Relaxed structures from a DFT study of N at the Σ11 (113)[1-10] symmetric tilt grain boundary in fcc Ir

They can include metastable forms and reference structures, such as a clean host or a free molecule. Learned potentials proposed many of the starting structures, and made any amorphous part.

A periodic cell (Ir154N), relaxed in r2SCAN with the first 21 atoms held:
155
Lattice="9.5158 -4.5086 0 0 9.0173 0 0 0 25.7641" pbc="T T T"
Ir 7.477 -2.276 0
Ir 0.68 2.233 0
Ir 3.399 2.233 0
Ir 6.117 2.233 0
Ir 8.836 2.233 0
Ir 2.039 6.741 0
Ir 4.758 6.741 0
Ir 2.039 0.203 1.291
Ir 4.758 0.203 1.291
Ir 7.477 0.203 1.291
Ir 0.68 4.712 1.291
Ir 3.399 4.712 1.291
Ir 6.117 4.712 1.291
Ir 8.836 4.712 1.291
Ir 2.039 0.203 24.473
Ir 4.758 0.203 24.473
Ir 7.477 0.203 24.473
Ir 0.68 4.712 24.473
Ir 3.399 4.712 24.473
Ir 6.117 4.712 24.473
Ir 8.836 4.712 24.473
Ir 6.12 -1.839 2.338
Ir 8.839 -1.838 2.34
Ir 2.041 2.67 2.339
Ir 4.76 2.669 2.337
Ir 7.479 2.67 2.34
Ir 0.682 7.179 2.34
Ir 3.401 7.179 2.34
Ir 0.678 0.623 3.551
Ir 3.396 0.623 3.551
Ir 6.115 0.621 3.551
Ir 8.835 0.622 3.553
Ir 2.038 5.131 3.554
Ir 4.758 5.129 3.55
Ir 7.477 5.131 3.551
Ir 4.756 -1.437 4.681
Ir 7.477 -1.435 4.689
Ir 0.679 3.074 4.691
Ir 3.396 3.074 4.689
Ir 6.118 3.072 4.681
Ir 8.836 3.074 4.688
Ir 2.037 7.583 4.688
Ir 8.838 -3.48 5.856
Ir 2.039 1.028 5.857
Ir 4.759 1.028 5.855
Ir 7.478 1.028 5.856
Ir 0.681 5.536 5.857
Ir 3.399 5.537 5.856
Ir 6.118 5.538 5.855
Ir 3.398 -1.019 7.002
Ir 6.109 -1.022 6.997
Ir 8.831 -1.021 7.013
Ir 2.041 3.487 7.012
Ir 4.765 3.488 6.995
Ir 7.475 3.491 7.002
Ir 0.677 7.998 7.007
Ir 7.473 -3.064 8.17
Ir 0.681 1.438 8.18
Ir 3.403 1.444 8.169
Ir 6.117 1.443 8.171
Ir 8.837 1.442 8.176
Ir 2.04 5.951 8.176
Ir 4.758 5.951 8.172
Ir 2.044 -0.62 9.31
Ir 4.758 -0.613 9.31
Ir 7.473 -0.615 9.307
Ir 0.68 3.876 9.305
Ir 3.404 3.893 9.308
Ir 6.118 3.895 9.31
Ir 8.834 3.89 9.311
Ir 6.124 -2.662 10.528
Ir 8.834 -2.668 10.525
Ir 2.038 1.842 10.524
Ir 4.748 1.847 10.527
Ir 7.452 1.867 10.511
Ir 0.678 6.343 10.504
Ir 3.419 6.376 10.511
Ir 0.679 -0.261 11.554
Ir 3.405 -0.195 11.584
Ir 6.11 -0.193 11.583
Ir 8.739 -0.15 11.558
Ir 4.765 4.316 11.582
Ir 7.468 4.312 11.584
Ir 2.135 4.36 11.558
Ir 7.468 -2.264 12.88
Ir 4.765 -2.223 12.881
Ir 0.683 1.909 12.883
Ir 3.413 2.246 12.88
Ir 6.115 2.287 12.881
Ir 8.826 2.304 12.879
N 0.681 3.859 12.88
Ir 2.053 6.813 12.881
Ir 0.683 -0.264 14.209
Ir 3.41 -0.199 14.18
Ir 6.113 -0.194 14.182
Ir 8.743 -0.153 14.205
Ir 4.766 4.314 14.181
Ir 7.472 4.31 14.18
Ir 2.136 4.356 14.204
Ir 6.126 -2.664 15.235
Ir 8.835 -2.67 15.239
Ir 2.04 1.838 15.24
Ir 4.751 1.845 15.236
Ir 7.456 1.865 15.251
Ir 0.68 6.34 15.26
Ir 3.422 6.374 15.251
Ir 2.044 -0.619 16.453
Ir 4.76 -0.615 16.454
Ir 7.474 -0.615 16.456
Ir 0.681 3.876 16.459
Ir 3.405 3.893 16.456
Ir 6.118 3.895 16.453
Ir 8.833 3.89 16.453
Ir 7.472 -3.065 17.594
Ir 0.68 1.437 17.583
Ir 3.403 1.443 17.594
Ir 6.117 1.442 17.591
Ir 8.837 1.441 17.587
Ir 2.04 5.951 17.586
Ir 4.759 5.951 17.592
Ir 3.4 -1.02 18.762
Ir 6.111 -1.022 18.768
Ir 8.834 -1.023 18.751
Ir 2.043 3.487 18.751
Ir 4.767 3.486 18.767
Ir 7.477 3.488 18.761
Ir 0.681 7.996 18.757
Ir 8.839 -3.481 19.906
Ir 2.04 1.028 19.907
Ir 4.76 1.027 19.909
Ir 7.478 1.028 19.907
Ir 0.682 5.535 19.906
Ir 3.4 5.535 19.907
Ir 6.119 5.536 19.907
Ir 4.759 -1.438 21.083
Ir 7.481 -1.436 21.076
Ir 0.683 3.072 21.073
Ir 3.4 3.073 21.075
Ir 6.121 3.07 21.084
Ir 8.839 3.073 21.076
Ir 2.041 7.581 21.076
Ir 0.681 0.621 22.212
Ir 3.398 0.621 22.213
Ir 6.118 0.619 22.213
Ir 8.838 0.621 22.21
Ir 2.04 5.129 22.211
Ir 4.759 5.128 22.213
Ir 7.479 5.13 22.212
Ir 6.12 -1.838 23.426
Ir 8.839 -1.838 23.425
Ir 2.041 2.671 23.425
Ir 4.76 2.67 23.427
Ir 7.479 2.67 23.425
Ir 0.682 7.179 23.424
Ir 3.401 7.179 23.425

A periodic cell (Ir154N), relaxed in r2SCAN with the first 21 atoms held:
155
Lattice="9.5158 -4.5086 0 0 9.0173 0 0 0 25.7641" pbc="T T T"
Ir 7.477 -2.276 0
Ir 0.68 2.233 0
Ir 3.399 2.233 0
Ir 6.117 2.233 0
Ir 8.836 2.233 0
Ir 2.039 6.741 0
Ir 4.758 6.741 0
Ir 2.039 0.203 1.291
Ir 4.758 0.203 1.291
Ir 7.477 0.203 1.291
Ir 0.68 4.712 1.291
Ir 3.399 4.712 1.291
Ir 6.117 4.712 1.291
Ir 8.836 4.712 1.291
Ir 2.039 0.203 24.473
Ir 4.758 0.203 24.473
Ir 7.477 0.203 24.473
Ir 0.68 4.712 24.473
Ir 3.399 4.712 24.473
Ir 6.117 4.712 24.473
Ir 8.836 4.712 24.473
Ir 6.12 -1.837 2.335
Ir 8.839 -1.837 2.336
Ir 2.042 2.672 2.337
Ir 4.76 2.672 2.336
Ir 7.479 2.671 2.334
Ir 0.682 7.181 2.336
Ir 3.401 7.18 2.336
Ir 0.679 0.626 3.549
Ir 3.396 0.626 3.55
Ir 6.115 0.626 3.547
Ir 8.835 0.625 3.548
Ir 2.038 5.134 3.549
Ir 4.757 5.134 3.548
Ir 7.478 5.134 3.546
Ir 4.758 -1.43 4.683
Ir 7.477 -1.43 4.682
Ir 0.679 3.079 4.684
Ir 3.398 3.078 4.685
Ir 6.116 3.078 4.681
Ir 8.835 3.078 4.683
Ir 2.038 7.588 4.683
Ir 7.476 1.033 5.843
Ir 0.68 5.543 5.849
Ir 6.122 5.543 5.843
Ir 8.836 -3.473 5.851
Ir 2.04 1.035 5.851
Ir 4.761 1.035 5.85
Ir 3.402 5.543 5.85
Ir 3.399 -1.013 7
Ir 6.117 -1.011 6.997
Ir 8.833 -1.011 7.001
Ir 2.038 3.495 7
Ir 4.76 3.498 7
Ir 7.476 3.498 6.997
Ir 0.678 8.005 6.999
Ir 7.476 -3.054 8.165
Ir 0.677 1.453 8.165
Ir 3.403 1.453 8.164
Ir 6.121 1.455 8.165
Ir 8.829 1.451 8.16
Ir 2.04 5.959 8.16
Ir 4.767 5.96 8.16
Ir 2.042 -0.601 9.295
Ir 4.767 -0.603 9.3
Ir 7.474 -0.603 9.308
Ir 0.674 3.897 9.303
Ir 3.408 3.897 9.302
Ir 6.124 3.907 9.308
Ir 8.83 3.905 9.3
Ir 6.119 -2.656 10.522
Ir 8.823 -2.644 10.51
Ir 2.038 1.859 10.502
Ir 4.77 1.864 10.509
Ir 7.474 1.852 10.521
Ir 0.654 6.358 10.474
Ir 3.423 6.358 10.475
Ir 0.658 -0.16 11.557
Ir 3.42 -0.158 11.557
Ir 6.117 -0.183 11.581
Ir 8.84 -0.186 11.584
Ir 4.753 4.322 11.584
Ir 7.477 4.324 11.581
Ir 2.039 4.353 11.556
Ir 2.041 6.902 12.631
Ir 0.659 2.231 12.839
Ir 3.426 2.229 12.84
Ir 4.761 -2.22 12.864
Ir 7.48 -2.236 12.871
Ir 6.12 2.272 12.871
Ir 8.837 2.288 12.865
Ir 2.043 4.028 14.106
Ir 0.676 -0.219 14.172
Ir 3.406 -0.219 14.171
Ir 6.118 -0.215 14.17
Ir 8.833 -0.223 14.167
Ir 4.767 4.285 14.167
Ir 7.481 4.293 14.169
N 2.04 5.931 14.281
Ir 6.161 -2.682 15.218
Ir 8.845 -2.676 15.23
Ir 4.75 1.833 15.231
Ir 7.434 1.828 15.219
Ir 2.04 1.758 15.283
Ir 0.504 6.395 15.348
Ir 3.576 6.393 15.349
Ir 7.483 -0.625 16.444
Ir 0.68 3.876 16.445
Ir 3.402 3.877 16.446
Ir 6.114 3.884 16.446
Ir 2.041 -0.649 16.454
Ir 4.78 -0.601 16.464
Ir 8.816 3.909 16.464
Ir 7.474 -3.07 17.594
Ir 0.675 1.43 17.591
Ir 3.402 1.429 17.59
Ir 6.119 1.438 17.596
Ir 8.815 1.427 17.621
Ir 2.037 5.926 17.598
Ir 4.78 5.935 17.622
Ir 3.398 -1.029 18.762
Ir 6.116 -1.021 18.769
Ir 8.833 -1.028 18.763
Ir 2.04 3.477 18.751
Ir 4.762 3.479 18.764
Ir 7.479 3.488 18.769
Ir 0.682 7.988 18.761
Ir 8.838 -3.484 19.91
Ir 2.04 1.023 19.909
Ir 4.758 1.024 19.91
Ir 7.47 1.024 19.921
Ir 0.676 5.53 19.911
Ir 3.403 5.53 19.91
Ir 6.127 5.532 19.921
Ir 4.76 -1.439 21.082
Ir 7.48 -1.439 21.079
Ir 0.683 3.067 21.076
Ir 3.4 3.067 21.076
Ir 6.118 3.069 21.079
Ir 8.838 3.07 21.082
Ir 2.042 7.575 21.079
Ir 0.681 0.619 22.212
Ir 3.397 0.618 22.213
Ir 6.114 0.617 22.222
Ir 8.837 0.617 22.214
Ir 2.04 5.127 22.21
Ir 4.759 5.127 22.213
Ir 7.481 5.125 22.222
Ir 6.119 -1.839 23.427
Ir 8.839 -1.838 23.426
Ir 2.041 2.67 23.425
Ir 4.759 2.67 23.427
Ir 7.477 2.669 23.426
Ir 0.681 7.178 23.427
Ir 3.4 7.178 23.426

A periodic cell (Ir154N), relaxed in r2SCAN with the first 21 atoms held:
155
Lattice="9.5158 -4.5086 0 0 9.0173 0 0 0 25.7641" pbc="T T T"
Ir 7.477 -2.276 0
Ir 0.68 2.233 0
Ir 3.399 2.233 0
Ir 6.117 2.233 0
Ir 8.836 2.233 0
Ir 2.039 6.741 0
Ir 4.758 6.741 0
Ir 2.039 0.203 1.291
Ir 4.758 0.203 1.291
Ir 7.477 0.203 1.291
Ir 0.68 4.712 1.291
Ir 3.399 4.712 1.291
Ir 6.117 4.712 1.291
Ir 8.836 4.712 1.291
Ir 2.039 0.203 24.473
Ir 4.758 0.203 24.473
Ir 7.477 0.203 24.473
Ir 0.68 4.712 24.473
Ir 3.399 4.712 24.473
Ir 6.117 4.712 24.473
Ir 8.836 4.712 24.473
Ir 6.12 -1.835 2.34
Ir 8.839 -1.838 2.338
Ir 2.042 2.671 2.337
Ir 4.76 2.672 2.34
Ir 7.478 2.671 2.338
Ir 0.682 7.177 2.337
Ir 3.401 7.18 2.338
Ir 0.678 0.618 3.545
Ir 3.405 0.619 3.541
Ir 7.468 5.129 3.541
Ir 6.117 0.624 3.555
Ir 8.834 0.621 3.551
Ir 2.039 5.13 3.552
Ir 4.756 5.133 3.555
Ir 4.757 -1.431 4.691
Ir 7.474 -1.434 4.686
Ir 0.679 3.068 4.683
Ir 3.401 3.075 4.686
Ir 6.116 3.078 4.692
Ir 8.832 3.07 4.684
Ir 2.041 7.58 4.683
Ir 8.812 -3.484 5.825
Ir 2.066 1.026 5.824
Ir 0.681 5.526 5.85
Ir 4.765 1.036 5.855
Ir 7.473 1.036 5.86
Ir 3.405 5.545 5.861
Ir 6.112 5.545 5.855
Ir 3.409 -1.006 7.009
Ir 6.121 -1.02 7.016
Ir 8.83 -1.016 7.005
Ir 2.044 3.494 7.004
Ir 4.752 3.489 7.016
Ir 7.463 3.503 7.01
Ir 0.678 7.964 6.99
Ir 0.681 1.331 7.996
Ir 7.467 -3.071 8.188
Ir 3.41 1.437 8.187
Ir 6.121 1.443 8.188
Ir 8.809 1.474 8.16
Ir 2.069 5.982 8.16
Ir 4.755 5.952 8.188
Ir 2.049 -0.614 9.338
Ir 4.76 -0.62 9.329
Ir 7.47 -0.612 9.331
Ir 3.408 3.896 9.332
Ir 6.117 3.889 9.329
Ir 8.828 3.894 9.337
Ir 0.68 4.126 9.297
N 0.678 2.252 9.67
Ir 6.065 -2.676 10.546
Ir 4.806 1.833 10.546
Ir 7.485 1.831 10.552
Ir 3.387 6.34 10.552
Ir 0.678 6.393 10.578
Ir 8.643 -2.71 10.697
Ir 2.229 1.798 10.696
Ir 3.43 -0.257 11.624
Ir 0.679 -0.192 11.621
Ir 6.124 -0.213 11.61
Ir 8.832 -0.192 11.617
Ir 2.041 4.316 11.616
Ir 4.75 4.295 11.611
Ir 7.444 4.251 11.623
Ir 4.766 -2.243 12.914
Ir 0.682 2.293 12.926
Ir 6.114 2.265 12.912
Ir 8.837 2.281 12.906
Ir 2.043 6.789 12.907
Ir 7.458 -2.214 12.961
Ir 3.421 2.293 12.959
Ir 0.682 -0.19 14.194
Ir 3.405 -0.19 14.197
Ir 6.117 -0.197 14.2
Ir 8.839 -0.191 14.2
Ir 2.04 4.318 14.199
Ir 4.762 4.312 14.2
Ir 7.475 4.318 14.197
Ir 0.68 6.355 15.245
Ir 6.109 -2.665 15.26
Ir 8.834 -2.664 15.256
Ir 2.043 1.846 15.255
Ir 4.767 1.844 15.26
Ir 7.478 1.844 15.251
Ir 3.398 6.353 15.251
Ir 2.04 -0.615 16.459
Ir 4.759 -0.613 16.463
Ir 7.479 -0.609 16.464
Ir 0.681 3.897 16.464
Ir 3.398 3.899 16.464
Ir 6.119 3.895 16.463
Ir 8.838 3.894 16.458
Ir 7.477 -3.063 17.597
Ir 0.68 1.444 17.595
Ir 3.398 1.445 17.598
Ir 6.119 1.443 17.603
Ir 8.837 1.445 17.596
Ir 2.038 5.954 17.596
Ir 4.757 5.951 17.603
Ir 3.399 -1.02 18.765
Ir 6.118 -1.021 18.765
Ir 8.837 -1.021 18.765
Ir 2.039 3.488 18.764
Ir 4.759 3.488 18.765
Ir 7.478 3.488 18.765
Ir 0.68 7.998 18.763
Ir 8.838 -3.48 19.913
Ir 2.041 1.028 19.913
Ir 4.76 1.029 19.913
Ir 7.48 1.029 19.915
Ir 0.682 5.538 19.912
Ir 3.398 5.538 19.915
Ir 6.119 5.537 19.913
Ir 4.76 -1.435 21.08
Ir 7.479 -1.436 21.081
Ir 0.682 3.073 21.081
Ir 3.401 3.073 21.081
Ir 6.12 3.073 21.081
Ir 8.838 3.073 21.081
Ir 2.04 7.582 21.081
Ir 0.68 0.622 22.214
Ir 3.4 0.621 22.215
Ir 6.119 0.621 22.215
Ir 8.838 0.621 22.215
Ir 2.04 5.13 22.215
Ir 4.758 5.129 22.215
Ir 7.476 5.13 22.214
Ir 6.119 -1.838 23.428
Ir 8.838 -1.838 23.429
Ir 2.041 2.67 23.428
Ir 4.76 2.671 23.428
Ir 7.479 2.671 23.428
Ir 0.682 7.179 23.428
Ir 3.4 7.18 23.427

A periodic cell (Ir154N), relaxed in r2SCAN with the first 21 atoms held:
155
Lattice="9.5158 -4.5086 0 0 9.0173 0 0 0 25.7641" pbc="T T T"
Ir 7.477 -2.276 0
Ir 0.68 2.233 0
Ir 3.399 2.233 0
Ir 6.117 2.233 0
Ir 8.836 2.233 0
Ir 2.039 6.741 0
Ir 4.758 6.741 0
Ir 2.039 0.203 1.291
Ir 4.758 0.203 1.291
Ir 7.477 0.203 1.291
Ir 0.68 4.712 1.291
Ir 3.399 4.712 1.291
Ir 6.117 4.712 1.291
Ir 8.836 4.712 1.291
Ir 2.039 0.203 24.473
Ir 4.758 0.203 24.473
Ir 7.477 0.203 24.473
Ir 0.68 4.712 24.473
Ir 3.399 4.712 24.473
Ir 6.117 4.712 24.473
Ir 8.836 4.712 24.473
Ir 6.118 -1.837 2.34
Ir 8.839 -1.837 2.335
Ir 2.042 2.669 2.337
Ir 4.76 2.671 2.336
Ir 7.481 2.672 2.34
Ir 0.683 7.177 2.339
Ir 3.4 7.177 2.34
Ir 0.674 0.62 3.549
Ir 6.125 0.625 3.541
Ir 8.838 0.624 3.55
Ir 7.469 5.134 3.541
Ir 3.402 0.62 3.55
Ir 2.038 5.132 3.553
Ir 4.755 5.133 3.55
Ir 4.758 -1.433 4.686
Ir 7.478 -1.427 4.681
Ir 0.682 3.072 4.689
Ir 3.396 3.073 4.687
Ir 6.114 3.082 4.682
Ir 8.833 3.075 4.686
Ir 2.038 7.579 4.696
Ir 8.814 -3.489 5.824
Ir 2.04 1.015 5.849
Ir 4.783 1.02 5.826
Ir 7.477 1.038 5.85
Ir 0.676 5.532 5.859
Ir 3.404 5.532 5.86
Ir 6.119 5.546 5.85
Ir 3.4 -1.033 7.013
Ir 6.109 -1.021 7.015
Ir 8.811 -0.991 6.997
Ir 2.038 3.473 7.005
Ir 4.782 3.518 6.997
Ir 7.482 3.487 7.014
Ir 0.677 7.983 7.014
Ir 0.494 1.492 8.077
Ir 3.586 1.493 8.078
Ir 7.432 -3.07 8.191
Ir 6.165 1.438 8.192
Ir 8.846 1.434 8.188
Ir 2.041 5.894 8.163
Ir 4.75 5.943 8.188
N 2.04 1.038 9.1
Ir 4.77 -0.628 9.335
Ir 7.479 -0.622 9.337
Ir 0.676 3.888 9.34
Ir 3.405 3.889 9.343
Ir 6.118 3.886 9.335
Ir 8.828 3.88 9.334
Ir 2.041 -0.852 9.384
Ir 6.115 -2.676 10.555
Ir 8.824 -2.671 10.562
Ir 4.767 1.837 10.562
Ir 7.476 1.834 10.555
Ir 0.647 6.322 10.578
Ir 3.429 6.322 10.579
Ir 2.038 1.947 10.793
Ir 0.672 -0.213 11.615
Ir 3.406 -0.213 11.617
Ir 6.117 -0.208 11.608
Ir 8.826 -0.222 11.616
Ir 4.77 4.285 11.616
Ir 7.477 4.301 11.608
Ir 2.038 4.361 11.64
Ir 4.761 -2.236 12.906
Ir 7.474 -2.241 12.91
Ir 6.126 2.267 12.91
Ir 8.838 2.273 12.906
Ir 2.042 6.801 12.911
Ir 0.648 2.288 12.961
Ir 3.436 2.289 12.96
Ir 0.678 -0.193 14.2
Ir 3.406 -0.192 14.2
Ir 6.12 -0.2 14.192
Ir 8.834 -0.198 14.198
Ir 2.042 4.322 14.205
Ir 4.766 4.311 14.197
Ir 7.48 4.308 14.192
Ir 6.117 -2.665 15.247
Ir 7.478 1.844 15.248
Ir 0.677 6.355 15.25
Ir 3.402 6.355 15.25
Ir 8.824 -2.668 15.265
Ir 2.04 1.847 15.254
Ir 4.77 1.84 15.265
Ir 2.04 -0.614 16.456
Ir 4.762 -0.614 16.461
Ir 7.478 -0.613 16.463
Ir 0.68 3.894 16.462
Ir 3.402 3.894 16.463
Ir 6.119 3.896 16.463
Ir 8.835 3.894 16.462
Ir 7.473 -3.067 17.604
Ir 0.677 1.442 17.597
Ir 3.401 1.442 17.597
Ir 6.122 1.442 17.603
Ir 8.836 1.443 17.595
Ir 2.04 5.952 17.594
Ir 4.758 5.952 17.595
Ir 3.399 -1.021 18.762
Ir 6.118 -1.022 18.766
Ir 8.837 -1.021 18.765
Ir 2.04 3.487 18.763
Ir 4.759 3.488 18.765
Ir 7.478 3.487 18.766
Ir 0.681 7.995 18.763
Ir 8.838 -3.481 19.913
Ir 2.041 1.028 19.912
Ir 4.76 1.027 19.914
Ir 7.48 1.028 19.915
Ir 0.682 5.537 19.912
Ir 3.4 5.537 19.912
Ir 6.117 5.536 19.915
Ir 4.76 -1.436 21.081
Ir 7.479 -1.436 21.081
Ir 0.682 3.073 21.081
Ir 3.4 3.072 21.08
Ir 6.12 3.072 21.082
Ir 8.839 3.072 21.081
Ir 2.041 7.582 21.08
Ir 0.68 0.621 22.214
Ir 3.399 0.621 22.214
Ir 6.117 0.62 22.215
Ir 8.837 0.621 22.214
Ir 2.04 5.129 22.214
Ir 4.759 5.129 22.215
Ir 7.477 5.129 22.215
Ir 6.119 -1.839 23.428
Ir 8.839 -1.838 23.428
Ir 2.041 2.67 23.427
Ir 4.759 2.67 23.428
Ir 7.478 2.67 23.429
Ir 0.682 7.179 23.428
Ir 3.4 7.179 23.427

A periodic cell (Ir154N), relaxed in r2SCAN with the first 21 atoms held:
155
Lattice="9.5158 -4.5086 0 0 9.0173 0 0 0 25.7641" pbc="T T T"
Ir 7.477 -2.276 0
Ir 0.68 2.233 0
Ir 3.399 2.233 0
Ir 6.117 2.233 0
Ir 8.836 2.233 0
Ir 2.039 6.741 0
Ir 4.758 6.741 0
Ir 2.039 0.203 1.291
Ir 4.758 0.203 1.291
Ir 7.477 0.203 1.291
Ir 0.68 4.712 1.291
Ir 3.399 4.712 1.291
Ir 6.117 4.712 1.291
Ir 8.836 4.712 1.291
Ir 2.039 0.203 24.473
Ir 4.758 0.203 24.473
Ir 7.477 0.203 24.473
Ir 0.68 4.712 24.473
Ir 3.399 4.712 24.473
Ir 6.117 4.712 24.473
Ir 8.836 4.712 24.473
Ir 6.12 -1.838 2.337
Ir 8.839 -1.838 2.336
Ir 2.041 2.67 2.336
Ir 4.76 2.671 2.338
Ir 7.478 2.671 2.337
Ir 0.681 7.179 2.338
Ir 3.401 7.178 2.339
Ir 0.676 0.621 3.548
Ir 3.4 0.621 3.548
Ir 6.122 0.622 3.541
Ir 4.757 5.132 3.55
Ir 7.471 5.131 3.542
Ir 8.834 0.623 3.55
Ir 2.038 5.131 3.552
Ir 4.761 -1.433 4.684
Ir 7.478 -1.432 4.688
Ir 0.679 3.074 4.683
Ir 3.398 3.075 4.683
Ir 6.114 3.077 4.687
Ir 8.832 3.075 4.684
Ir 2.039 7.581 4.683
Ir 8.826 -3.482 5.836
Ir 2.04 1.025 5.841
Ir 4.771 1.026 5.837
Ir 7.479 1.031 5.856
Ir 0.679 5.537 5.854
Ir 3.403 5.535 5.855
Ir 6.118 5.54 5.855
Ir 3.402 -1.025 6.993
Ir 6.118 -1.015 7.007
Ir 8.833 -1.018 7.004
Ir 2.039 3.482 6.998
Ir 4.76 3.491 7.004
Ir 7.475 3.495 7.006
Ir 0.674 7.991 6.994
Ir 0.649 1.437 8.122
Ir 3.431 1.438 8.121
Ir 7.471 -3.058 8.171
Ir 8.831 1.448 8.177
Ir 6.125 1.45 8.17
Ir 2.04 5.939 8.163
Ir 4.766 5.956 8.178
Ir 2.042 -0.649 9.285
Ir 4.768 -0.6 9.311
Ir 7.48 -0.608 9.327
Ir 0.678 3.901 9.315
Ir 3.403 3.902 9.315
Ir 6.116 3.901 9.326
Ir 8.829 3.909 9.311
Ir 2.04 1.728 10.282
Ir 6.118 -2.65 10.536
Ir 8.827 -2.657 10.525
Ir 4.765 1.851 10.523
Ir 7.473 1.859 10.535
Ir 0.651 6.386 10.498
Ir 3.426 6.385 10.497
Ir 0.678 -0.195 11.583
Ir 3.4 -0.195 11.583
Ir 6.112 -0.189 11.597
Ir 8.839 -0.185 11.601
Ir 4.754 4.323 11.601
Ir 7.481 4.319 11.597
Ir 2.038 4.526 11.619
N 2.041 2.62 11.955
Ir 4.751 -2.222 12.891
Ir 7.44 -2.222 12.882
Ir 6.158 2.288 12.884
Ir 8.848 2.288 12.89
Ir 2.041 6.828 12.896
Ir 0.501 2.21 13.016
Ir 3.582 2.207 13.015
Ir 0.674 -0.19 14.186
Ir 3.409 -0.189 14.186
Ir 6.118 -0.194 14.188
Ir 8.824 -0.186 14.195
Ir 2.041 4.329 14.217
Ir 4.774 4.323 14.194
Ir 7.481 4.314 14.188
Ir 6.117 -2.657 15.246
Ir 2.039 1.846 15.25
Ir 7.477 1.852 15.246
Ir 0.676 6.359 15.24
Ir 3.401 6.359 15.241
Ir 8.81 -2.665 15.311
Ir 4.784 1.844 15.312
Ir 2.04 -0.612 16.45
Ir 4.762 -0.617 16.459
Ir 7.476 -0.609 16.464
Ir 0.68 3.894 16.461
Ir 3.401 3.893 16.461
Ir 6.12 3.899 16.463
Ir 8.835 3.892 16.459
Ir 7.462 -3.067 17.617
Ir 0.673 1.442 17.604
Ir 3.404 1.441 17.603
Ir 6.133 1.442 17.617
Ir 8.838 1.444 17.593
Ir 2.039 5.954 17.59
Ir 4.756 5.954 17.594
Ir 3.397 -1.019 18.76
Ir 6.116 -1.019 18.769
Ir 8.836 -1.018 18.769
Ir 2.04 3.489 18.762
Ir 4.759 3.49 18.769
Ir 7.479 3.489 18.769
Ir 0.683 7.998 18.76
Ir 8.837 -3.481 19.915
Ir 2.04 1.03 19.913
Ir 4.76 1.028 19.915
Ir 7.483 1.027 19.92
Ir 0.683 5.538 19.911
Ir 3.398 5.538 19.91
Ir 6.114 5.536 19.919
Ir 4.758 -1.435 21.082
Ir 7.479 -1.435 21.082
Ir 0.683 3.073 21.081
Ir 3.4 3.073 21.081
Ir 6.12 3.073 21.083
Ir 8.84 3.073 21.082
Ir 2.041 7.583 21.079
Ir 0.68 0.621 22.216
Ir 3.399 0.622 22.217
Ir 6.117 0.621 22.215
Ir 8.839 0.622 22.216
Ir 2.039 5.131 22.214
Ir 4.757 5.13 22.216
Ir 7.478 5.13 22.215
Ir 6.12 -1.839 23.427
Ir 8.838 -1.838 23.429
Ir 2.041 2.671 23.428
Ir 4.76 2.67 23.427
Ir 7.478 2.671 23.428
Ir 0.681 7.179 23.427
Ir 3.401 7.179 23.426
